Relaxed structures: F-43m CdS(100) on Cmc21 Al4CO4(010)

6 cells of CdS(100) on 2 of Al4CO4(010), with [010] along [100]; the film is strained by +3.2% and −2.2% in the plane and −0.7% along its normal. The learned potential PET-MAD placed the film on the substrate, for up to three pairs of terminations. DFT then relaxed up to 6 Å on each side of the interface, with the rest of the substrate held and the rest of the film rigid, and the same atoms of each slab alone.

The interface (80 Al, 20 C, 48 Cd, 80 O and 48 S atoms), relaxed in r2SCAN+rVV10:
276
Lattice="5.7319 0 0 0 18.1464 0 0 0 60.48" pbc="T T F"
O 2.862 0.694 7.619
O 2.862 9.767 7.619
C 5.728 2.744 8.132
C 5.728 11.818 8.132
Al 1.529 1.727 8.397
Al 4.195 1.728 8.397
Al 1.529 10.8 8.397
Al 4.195 10.801 8.397
Al 2.863 8.577 9.073
Al 2.863 17.65 9.073
O 2.862 2.646 9.228
O 2.862 11.72 9.228
Al 0.001 4.031 9.44
Al 0.001 13.104 9.44
O 1.36 0.247 9.499
O 4.367 0.248 9.499
O 1.36 9.32 9.499
O 4.367 9.321 9.499
O 2.864 7.087 10.049
O 2.864 16.16 10.049
O 1.375 4.737 10.34
O 4.356 4.735 10.341
O 1.375 13.81 10.34
O 4.356 13.808 10.341
Al 5.729 9.025 10.508
Al 5.729 18.098 10.508
Al 2.865 3.7 10.617
Al 2.865 12.773 10.617
Al 1.549 6.362 11.124
Al 4.18 6.361 11.124
Al 1.549 15.436 11.124
Al 4.18 15.434 11.124
C 5.729 7.387 11.524
C 5.729 16.46 11.524
O 5.731 1.394 11.559
O 5.731 10.467 11.559
O 2.864 5.92 12.332
O 2.864 14.994 12.332
C 2.865 2.945 12.412
C 2.865 12.019 12.412
Al 1.32 1.898 12.703
Al 4.411 1.9 12.704
Al 1.32 10.971 12.703
Al 4.411 10.973 12.704
Al 0 8.337 13.224
Al 0 17.41 13.224
O 1.462 0.299 13.528
O 4.27 0.299 13.528
O 1.462 9.372 13.528
O 4.27 9.372 13.528
O 0 2.708 13.591
Al 2.866 4.527 13.569
O 0 11.781 13.591
Al 2.866 13.601 13.569
O 1.462 4.835 14.648
O 4.27 4.835 14.648
O 0 7.245 14.585
Al 2.866 9.064 14.606
O 1.462 13.909 14.648
O 4.27 13.909 14.648
O 0 16.318 14.585
Al 2.866 18.137 14.606
Al 0 3.8 14.951
Al 0 12.874 14.951
Al 1.311 6.432 15.489
Al 4.421 6.432 15.489
Al 1.311 15.505 15.489
Al 4.421 15.505 15.489
O 2.866 1.405 15.736
C 2.866 7.48 15.744
O 2.866 10.479 15.736
C 2.866 16.553 15.744
C 0 2.943 16.681
O 0 5.942 16.689
C 0 12.017 16.681
O 0 15.015 16.689
Al 1.555 1.895 16.937
Al 4.177 1.895 16.937
Al 1.555 10.968 16.937
Al 4.177 10.968 16.937
Al 2.866 8.337 17.474
Al 2.866 17.41 17.474
O 1.404 0.299 17.777
O 4.327 0.299 17.777
O 2.866 2.708 17.841
Al 0 4.527 17.819
O 1.404 9.372 17.777
O 4.327 9.372 17.777
O 2.866 11.781 17.841
Al 0 13.601 17.819
O 2.866 7.245 18.835
O 2.866 16.318 18.835
O 1.404 4.835 18.898
O 4.327 4.835 18.898
Al 0 9.064 18.856
O 1.404 13.909 18.898
O 4.327 13.909 18.898
Al 0 18.137 18.856
Al 2.866 3.8 19.201
Al 2.866 12.874 19.201
Al 1.555 6.432 19.739
Al 4.177 6.432 19.739
Al 1.555 15.505 19.739
Al 4.177 15.505 19.739
O 0 1.405 19.986
C 0 7.48 19.994
O 0 10.479 19.986
C 0 16.553 19.994
C 2.866 2.943 20.931
O 2.866 5.942 20.939
C 2.866 12.017 20.931
O 2.866 15.015 20.939
Al 1.311 1.895 21.187
Al 4.421 1.895 21.187
Al 1.311 10.968 21.187
Al 4.421 10.968 21.187
Al 0 8.337 21.724
Al 0 17.41 21.724
O 1.462 0.299 22.028
O 4.27 0.299 22.028
O 1.462 9.372 22.028
O 4.27 9.372 22.028
O 0 2.708 22.091
Al 2.866 4.527 22.069
O 0 11.781 22.091
Al 2.866 13.601 22.069
O 1.462 4.835 23.148
O 4.27 4.835 23.148
O 0 7.245 23.085
Al 2.866 9.064 23.106
O 1.462 13.909 23.148
O 4.27 13.909 23.148
O 0 16.318 23.085
Al 2.866 18.137 23.106
Al 0.005 3.808 23.436
Al 0.005 12.857 23.468
Al 1.315 6.439 23.994
Al 4.417 6.437 23.996
Al 1.306 15.498 23.986
Al 4.416 15.501 23.983
O 2.876 1.419 24.214
C 2.857 16.55 24.224
C 2.865 7.489 24.265
O 2.895 10.43 24.316
C 0.032 2.916 25.142
O 0.001 5.932 25.18
C 0.04 12.011 25.21
O 5.721 15.031 25.196
Al 1.596 1.918 25.427
Al 4.198 1.909 25.393
Al 1.584 10.941 25.522
Al 4.23 10.935 25.522
Al 2.88 17.397 25.945
Al 2.913 8.344 26.02
O 4.367 0.278 26.158
O 1.427 0.316 26.276
O 2.914 2.693 26.346
Al 0.053 4.489 26.262
O 4.413 9.33 26.343
Al 0.047 13.612 26.341
O 1.442 9.37 26.432
O 2.908 11.776 26.395
Al 5.726 17.923 27.137
O 1.476 4.778 27.279
O 3.003 7.183 27.317
O 2.941 16.334 27.302
O 4.434 4.715 27.376
O 4.369 13.902 27.422
O 1.471 14.038 27.355
Al 0.031 9.031 27.554
Al 2.914 3.817 27.716
Al 2.884 12.92 27.709
Al 1.693 6.319 28.181
Al 4.288 6.315 28.232
Al 4.211 15.476 28.246
Al 1.678 15.561 28.34
C 0.056 16.521 28.434
C 0.135 7.337 28.549
S 5.421 10.872 28.933
O 2.982 5.644 29.254
S 5.137 18.01 29.403
S 2.814 2.406 29.459
O 2.975 15.218 29.505
Cd 1.844 12.092 29.857
Cd 0.504 7.476 30.683
Cd 0.905 1.401 30.767
Cd 3.272 4.274 31.049
Cd 4.174 10.574 31.019
Cd 3.669 16.415 31.245
S 5.176 2.945 32.227
S 5.333 14.835 32.152
S 2.054 6.036 32.314
S 2.413 11.821 32.322
S 2.22 18.046 32.391
S 5.2 8.838 32.476
Cd 3.8 1.385 33.739
Cd 3.823 13.543 33.696
Cd 0.778 16.381 33.741
Cd 0.843 4.352 33.796
Cd 3.645 7.317 33.804
Cd 0.925 10.456 33.826
S 2.299 2.854 35.214
S 5.165 5.878 35.214
S 2.299 8.902 35.214
S 5.165 11.927 35.214
S 2.299 14.951 35.214
S 5.165 17.976 35.214
Cd 0.866 1.341 36.67
Cd 3.732 4.366 36.67
Cd 0.866 7.39 36.67
Cd 3.732 10.415 36.67
Cd 0.866 13.439 36.67
Cd 3.732 16.463 36.67
S 5.165 2.854 38.125
S 2.299 5.878 38.125
S 5.165 8.902 38.125
S 2.299 11.927 38.125
S 5.165 14.951 38.125
S 2.299 17.976 38.125
Cd 3.732 1.341 39.581
Cd 0.866 4.366 39.581
Cd 3.732 7.39 39.581
Cd 0.866 10.415 39.581
Cd 3.732 13.439 39.581
Cd 0.866 16.463 39.581
S 2.299 2.854 41.036
S 5.165 5.878 41.036
S 2.299 8.902 41.036
S 5.165 11.927 41.036
S 2.299 14.951 41.036
S 5.165 17.976 41.036
Cd 0.866 1.341 42.492
Cd 3.732 4.366 42.492
Cd 0.866 7.39 42.492
Cd 3.732 10.415 42.492
Cd 0.866 13.439 42.492
Cd 3.732 16.463 42.492
S 5.165 2.854 43.948
S 2.299 5.878 43.948
S 5.165 8.902 43.948
S 2.299 11.927 43.948
S 5.165 14.951 43.948
S 2.299 17.976 43.948
Cd 3.732 1.341 45.403
Cd 0.866 4.366 45.403
Cd 3.732 7.39 45.403
Cd 0.866 10.415 45.403
Cd 3.732 13.439 45.403
Cd 0.866 16.463 45.403
S 2.299 2.854 46.859
S 5.165 5.878 46.859
S 2.299 8.902 46.859
S 5.165 11.927 46.859
S 2.299 14.951 46.859
S 5.165 17.976 46.859
Cd 0.853 1.323 48.308
Cd 3.735 4.389 48.301
Cd 0.853 7.371 48.308
Cd 3.735 10.438 48.301
Cd 0.853 13.42 48.308
Cd 3.735 16.486 48.301
S 5.169 2.868 49.744
S 5.169 8.917 49.744
S 5.169 14.966 49.744
S 2.313 5.891 49.789
S 2.313 11.94 49.789
S 2.313 17.989 49.789
Cd 3.418 1.702 51.164
Cd 1.215 4.058 51.155
Cd 3.418 7.75 51.164
Cd 1.215 10.107 51.155
Cd 3.418 13.799 51.164
Cd 1.215 16.156 51.155
S 2.223 2.799 52.906
S 2.223 8.848 52.906
S 2.223 14.896 52.906

The strained slab of F-43m CdS(100) alone (48 Cd and 48 S atoms), relaxed in r2SCAN+rVV10:
96
Lattice="5.7319 0 0 0 18.1464 0 0 0 38.4" pbc="T T F"
S 5.207 5.872 7.329
S 5.205 11.923 7.33
S 5.209 17.967 7.329
Cd 0.571 1.002 9.082
Cd 4.102 4.697 9.078
Cd 0.571 7.051 9.082
Cd 4.103 10.745 9.079
Cd 0.572 13.1 9.082
Cd 4.101 16.794 9.078
S 5.204 2.852 10.448
S 5.204 8.901 10.449
S 5.204 14.95 10.448
S 2.338 5.877 10.494
S 2.338 11.926 10.495
S 2.338 17.974 10.494
Cd 3.762 1.36 11.935
Cd 0.913 4.342 11.933
Cd 3.762 7.409 11.935
Cd 0.913 10.391 11.933
Cd 3.763 13.459 11.935
Cd 0.913 16.439 11.933
S 2.341 2.855 13.379
S 5.207 5.88 13.379
S 2.341 8.904 13.379
S 5.207 11.929 13.379
S 2.341 14.953 13.379
S 5.207 17.977 13.379
Cd 0.907 1.343 14.835
Cd 3.773 4.368 14.835
Cd 0.907 7.392 14.835
Cd 3.773 10.416 14.835
Cd 0.907 13.441 14.835
Cd 3.773 16.465 14.835
S 5.207 2.855 16.291
S 2.341 5.88 16.291
S 5.207 8.904 16.291
S 2.341 11.929 16.291
S 5.207 14.953 16.291
S 2.341 17.977 16.291
Cd 3.773 1.343 17.746
Cd 0.907 4.368 17.746
Cd 3.773 7.392 17.746
Cd 0.907 10.416 17.746
Cd 3.773 13.441 17.746
Cd 0.907 16.465 17.746
S 2.341 2.855 19.202
S 5.207 5.88 19.202
S 2.341 8.904 19.202
S 5.207 11.929 19.202
S 2.341 14.953 19.202
S 5.207 17.977 19.202
Cd 0.907 1.343 20.657
Cd 3.773 4.368 20.657
Cd 0.907 7.392 20.657
Cd 3.773 10.416 20.657
Cd 0.907 13.441 20.657
Cd 3.773 16.465 20.657
S 5.207 2.855 22.113
S 2.341 5.88 22.113
S 5.207 8.904 22.113
S 2.341 11.929 22.113
S 5.207 14.953 22.113
S 2.341 17.977 22.113
Cd 3.773 1.343 23.569
Cd 0.907 4.368 23.569
Cd 3.773 7.392 23.569
Cd 0.907 10.416 23.569
Cd 3.773 13.441 23.569
Cd 0.907 16.465 23.569
S 2.341 2.855 25.024
S 5.207 5.88 25.024
S 2.341 8.904 25.024
S 5.207 11.929 25.024
S 2.341 14.953 25.024
S 5.207 17.977 25.024
Cd 0.894 1.324 26.474
Cd 3.776 4.391 26.466
Cd 0.894 7.373 26.474
Cd 3.776 10.439 26.466
Cd 0.894 13.422 26.474
Cd 3.776 16.488 26.466
S 5.21 2.87 27.909
S 5.21 8.919 27.909
S 5.21 14.968 27.909
S 2.354 5.893 27.955
S 2.354 11.942 27.955
S 2.354 17.991 27.955
Cd 3.459 1.703 29.329
Cd 1.256 4.06 29.32
Cd 3.459 7.752 29.329
Cd 1.256 10.108 29.32
Cd 3.459 13.801 29.329
Cd 1.256 16.157 29.32
S 2.264 2.801 31.072
S 2.264 8.849 31.072
S 2.264 14.898 31.072

The interface (80 Al, 20 C, 48 Cd, 80 O and 48 S atoms), relaxed in r2SCAN+rVV10:
276
Lattice="5.7319 0 0 0 18.1464 0 0 0 57.6" pbc="T T F"
O 2.862 0.694 7.002
O 2.862 9.767 7.002
C 5.728 2.744 7.516
C 5.728 11.818 7.516
Al 1.529 1.727 7.781
Al 4.195 1.728 7.78
Al 1.529 10.8 7.781
Al 4.195 10.801 7.78
Al 2.863 8.577 8.456
Al 2.863 17.65 8.456
O 2.862 2.646 8.611
O 2.862 11.72 8.611
Al 0.001 4.031 8.823
Al 0.001 13.104 8.823
O 1.36 0.247 8.883
O 4.367 0.248 8.882
O 1.36 9.32 8.883
O 4.367 9.321 8.882
O 2.864 7.087 9.433
O 2.864 16.16 9.433
O 1.375 4.737 9.723
O 4.356 4.735 9.725
O 1.375 13.81 9.723
O 4.356 13.808 9.725
Al 5.729 9.025 9.891
Al 5.729 18.098 9.891
Al 2.865 3.7 10
Al 2.865 12.773 10
Al 1.549 6.362 10.508
Al 4.18 6.361 10.508
Al 1.549 15.436 10.508
Al 4.18 15.434 10.508
O 5.731 1.394 10.942
C 5.729 7.387 10.907
O 5.731 10.467 10.942
C 5.729 16.46 10.907
O 2.864 5.92 11.715
O 2.864 14.994 11.715
C 2.865 2.945 11.795
C 2.865 12.019 11.795
Al 1.32 1.898 12.087
Al 4.411 1.9 12.088
Al 1.32 10.971 12.087
Al 4.411 10.973 12.088
Al 0 8.337 12.608
Al 0 17.41 12.608
O 1.462 0.299 12.911
O 4.27 0.299 12.911
O 1.462 9.372 12.911
O 4.27 9.372 12.911
O 0 2.708 12.974
Al 2.866 4.527 12.953
O 0 11.781 12.974
Al 2.866 13.601 12.953
O 1.462 4.835 14.031
O 4.27 4.835 14.031
O 0 7.245 13.968
Al 2.866 9.064 13.99
O 1.462 13.909 14.031
O 4.27 13.909 14.031
O 0 16.318 13.968
Al 2.866 18.137 13.99
Al 0 3.8 14.335
Al 0 12.874 14.335
Al 1.311 6.432 14.872
Al 4.421 6.432 14.872
Al 1.311 15.505 14.872
Al 4.421 15.505 14.872
O 2.866 1.405 15.12
C 2.866 7.48 15.128
O 2.866 10.479 15.12
C 2.866 16.553 15.128
C 0 2.943 16.065
O 0 5.942 16.073
C 0 12.017 16.065
O 0 15.015 16.073
Al 1.555 1.895 16.32
Al 4.177 1.895 16.32
Al 1.555 10.968 16.32
Al 4.177 10.968 16.32
Al 2.866 8.337 16.858
Al 2.866 17.41 16.858
O 1.404 0.299 17.161
O 4.327 0.299 17.161
O 2.866 2.708 17.224
Al 0 4.527 17.203
O 1.404 9.372 17.161
O 4.327 9.372 17.161
O 2.866 11.781 17.224
Al 0 13.601 17.203
O 2.866 7.245 18.218
Al 0 9.064 18.24
O 2.866 16.318 18.218
Al 0 18.137 18.24
O 1.404 4.835 18.281
O 4.327 4.835 18.281
O 1.404 13.909 18.281
O 4.327 13.909 18.281
Al 2.866 3.8 18.585
Al 2.866 12.874 18.585
Al 1.555 6.432 19.122
Al 4.177 6.432 19.122
Al 1.555 15.505 19.122
Al 4.177 15.505 19.122
O 0 1.405 19.37
C 0 7.48 19.378
O 0 10.479 19.37
C 0 16.553 19.378
C 2.866 2.943 20.315
O 2.866 5.942 20.323
C 2.866 12.017 20.315
O 2.866 15.015 20.323
Al 1.311 1.895 20.57
Al 4.421 1.895 20.57
Al 1.311 10.968 20.57
Al 4.421 10.968 20.57
Al 0 8.337 21.108
Al 0 17.41 21.108
O 1.462 0.299 21.411
O 4.27 0.299 21.411
O 1.462 9.372 21.411
O 4.27 9.372 21.411
O 0 2.708 21.474
Al 2.866 4.527 21.453
O 0 11.781 21.474
Al 2.866 13.601 21.453
O 1.462 4.835 22.531
O 4.27 4.835 22.531
O 0 7.245 22.468
Al 2.866 9.064 22.49
O 1.462 13.909 22.531
O 4.27 13.909 22.531
O 0 16.318 22.468
Al 2.866 18.137 22.49
Al 0.005 12.872 22.81
Al 5.721 3.771 22.865
Al 4.401 6.429 23.338
Al 1.353 15.519 23.328
Al 1.289 6.41 23.374
Al 4.445 15.49 23.398
C 2.844 7.457 23.593
O 2.877 10.532 23.583
O 2.813 1.428 23.734
C 2.895 16.564 23.666
C 0.033 11.933 24.487
O 0.102 15.012 24.503
C 5.659 2.924 24.619
O 5.667 5.963 24.573
Al 1.576 10.915 24.807
Al 4.186 10.949 24.792
Al 1.511 1.912 24.97
Al 4.094 1.899 24.984
Al 2.88 8.23 25.347
O 1.396 9.269 25.511
O 4.338 9.291 25.465
Al 0.034 13.547 25.532
Al 2.802 17.308 25.472
O 1.344 0.244 25.696
O 4.266 0.244 25.744
Al 5.604 4.537 25.728
O 2.878 11.549 25.91
O 2.799 2.65 26.035
O 4.158 13.904 26.071
Al 5.704 8.589 26.254
Al 5.686 17.636 26.447
O 1.329 4.866 26.636
O 2.921 7.238 26.765
O 1.254 13.655 26.771
O 2.772 16.209 26.849
O 4.322 4.771 26.946
Al 2.883 12.997 26.894
Al 2.733 3.983 27.324
Al 4.165 15.212 27.332
Al 1.511 6.461 27.515
C 0.006 16.17 27.551
C 5.69 7.508 27.733
Al 4.143 6.373 27.941
Al 1.607 15.146 27.879
O 3.142 14.093 28.276
O 2.616 5.563 28.588
Cd 0.169 9.276 29.144
S 2.223 2.751 29.519
Cd 5.577 16.936 29.551
S 4.997 11.56 29.666
Cd 1.202 4.862 30.233
S 2.35 8.586 30.184
S 1.575 15.299 30.314
S 4.846 5.996 30.385
S 4.241 0.431 30.557
Cd 0.722 1.31 31.346
Cd 0.456 13.182 31.269
Cd 3.719 4.015 31.411
Cd 3.432 10.498 31.376
Cd 3.385 16.432 31.744
Cd 0.771 7.564 31.825
S 2.107 5.637 32.902
S 1.979 11.902 32.907
S 4.89 14.817 32.933
S 5.032 2.717 33.015
S 4.812 8.933 33.021
S 1.9 18.021 33.049
Cd 3.438 1.289 34.419
Cd 0.572 4.314 34.419
Cd 3.438 7.338 34.419
Cd 0.572 10.363 34.419
Cd 3.438 13.387 34.419
Cd 0.572 16.411 34.419
S 2.005 2.801 35.875
S 4.871 5.826 35.875
S 2.005 8.85 35.875
S 4.871 11.875 35.875
S 2.005 14.899 35.875
S 4.871 17.924 35.875
Cd 0.572 1.289 37.331
Cd 3.438 4.314 37.331
Cd 0.572 7.338 37.331
Cd 3.438 10.363 37.331
Cd 0.572 13.387 37.331
Cd 3.438 16.411 37.331
S 4.871 2.801 38.786
S 2.005 5.826 38.786
S 4.871 8.85 38.786
S 2.005 11.875 38.786
S 4.871 14.899 38.786
S 2.005 17.924 38.786
Cd 3.438 1.289 40.242
Cd 0.572 4.314 40.242
Cd 3.438 7.338 40.242
Cd 0.572 10.363 40.242
Cd 3.438 13.387 40.242
Cd 0.572 16.411 40.242
S 2.005 2.801 41.698
S 4.871 5.826 41.698
S 2.005 8.85 41.698
S 4.871 11.875 41.698
S 2.005 14.899 41.698
S 4.871 17.924 41.698
Cd 0.572 1.289 43.153
Cd 3.438 4.314 43.153
Cd 0.572 7.338 43.153
Cd 3.438 10.363 43.153
Cd 0.572 13.387 43.153
Cd 3.438 16.411 43.153
S 4.871 2.801 44.609
S 2.005 5.826 44.609
S 4.871 8.85 44.609
S 2.005 11.875 44.609
S 4.871 14.899 44.609
S 2.005 17.924 44.609
Cd 3.438 1.289 46.064
Cd 0.572 4.314 46.064
Cd 3.438 7.338 46.064
Cd 0.572 10.363 46.064
Cd 3.438 13.387 46.064
Cd 0.572 16.411 46.064
S 2.029 2.807 47.504
S 4.852 5.825 47.503
S 2.029 8.855 47.504
S 4.852 11.874 47.503
S 2.029 14.904 47.504
S 4.852 17.923 47.503
Cd 0.57 1.294 48.943
Cd 0.57 7.343 48.943
Cd 0.57 13.392 48.943
Cd 3.434 4.323 49.015
Cd 3.434 10.371 49.015
Cd 3.434 16.42 49.015
S 5.064 2.969 50.454
S 1.819 5.682 50.461
S 5.064 9.017 50.454
S 1.819 11.731 50.461
S 5.064 15.066 50.454
S 1.819 17.78 50.461
Cd 3.443 1.301 50.655
Cd 3.443 7.35 50.655
Cd 3.443 13.399 50.655

The strained slab of F-43m CdS(100) alone (48 Cd and 48 S atoms), relaxed in r2SCAN+rVV10:
96
Lattice="5.7319 0 0 0 18.1464 0 0 0 34.56" pbc="T T F"
Cd 0.56 4.325 6.87
Cd 0.561 10.373 6.869
Cd 0.56 16.42 6.869
S 2.186 2.658 7.057
S 4.674 5.993 7.063
S 2.186 8.706 7.056
S 4.675 12.043 7.063
S 2.186 14.755 7.057
S 4.674 18.091 7.062
Cd 0.566 1.301 8.505
Cd 0.566 7.351 8.505
Cd 0.566 13.4 8.505
Cd 3.428 4.323 8.576
Cd 3.428 10.371 8.575
Cd 3.428 16.421 8.575
S 4.887 2.814 10.015
S 1.979 5.844 10.015
S 4.887 8.863 10.015
S 1.979 11.892 10.015
S 4.887 14.912 10.015
S 1.979 17.941 10.015
Cd 3.433 1.305 11.455
Cd 0.567 4.329 11.455
Cd 3.433 7.353 11.455
Cd 0.567 10.378 11.455
Cd 3.433 13.402 11.455
Cd 0.567 16.427 11.455
S 2 2.817 12.91
S 4.866 5.841 12.91
S 2 8.866 12.91
S 4.866 11.89 12.91
S 2 14.914 12.91
S 4.866 17.939 12.91
Cd 0.567 1.305 14.366
Cd 3.433 4.329 14.366
Cd 0.567 7.353 14.366
Cd 3.433 10.378 14.366
Cd 0.567 13.402 14.366
Cd 3.433 16.427 14.366
S 4.866 2.817 15.822
S 2 5.841 15.822
S 4.866 8.866 15.822
S 2 11.89 15.822
S 4.866 14.914 15.822
S 2 17.939 15.822
Cd 3.433 1.305 17.277
Cd 0.567 4.329 17.277
Cd 3.433 7.353 17.277
Cd 0.567 10.378 17.277
Cd 3.433 13.402 17.277
Cd 0.567 16.427 17.277
S 2 2.817 18.733
S 4.866 5.841 18.733
S 2 8.866 18.733
S 4.866 11.89 18.733
S 2 14.914 18.733
S 4.866 17.939 18.733
Cd 0.567 1.305 20.189
Cd 3.433 4.329 20.189
Cd 0.567 7.353 20.189
Cd 3.433 10.378 20.189
Cd 0.567 13.402 20.189
Cd 3.433 16.427 20.189
S 4.866 2.817 21.644
S 2 5.841 21.644
S 4.866 8.866 21.644
S 2 11.89 21.644
S 4.866 14.914 21.644
S 2 17.939 21.644
Cd 3.433 1.305 23.1
Cd 0.567 4.329 23.1
Cd 3.433 7.353 23.1
Cd 0.567 10.378 23.1
Cd 3.433 13.402 23.1
Cd 0.567 16.427 23.1
S 2.023 2.822 24.54
S 4.847 5.84 24.539
S 2.023 8.871 24.54
S 4.847 11.889 24.539
S 2.023 14.919 24.54
S 4.847 17.938 24.539
Cd 0.565 1.31 25.978
Cd 0.565 7.359 25.978
Cd 0.565 13.407 25.978
Cd 3.429 4.338 26.051
Cd 3.429 10.387 26.051
Cd 3.429 16.435 26.051
S 5.059 2.984 27.489
S 1.814 5.697 27.496
S 5.059 9.033 27.489
S 1.814 11.746 27.496
S 5.059 15.081 27.489
S 1.814 17.795 27.496
Cd 3.438 1.317 27.691
Cd 3.438 7.365 27.691
Cd 3.438 13.414 27.691
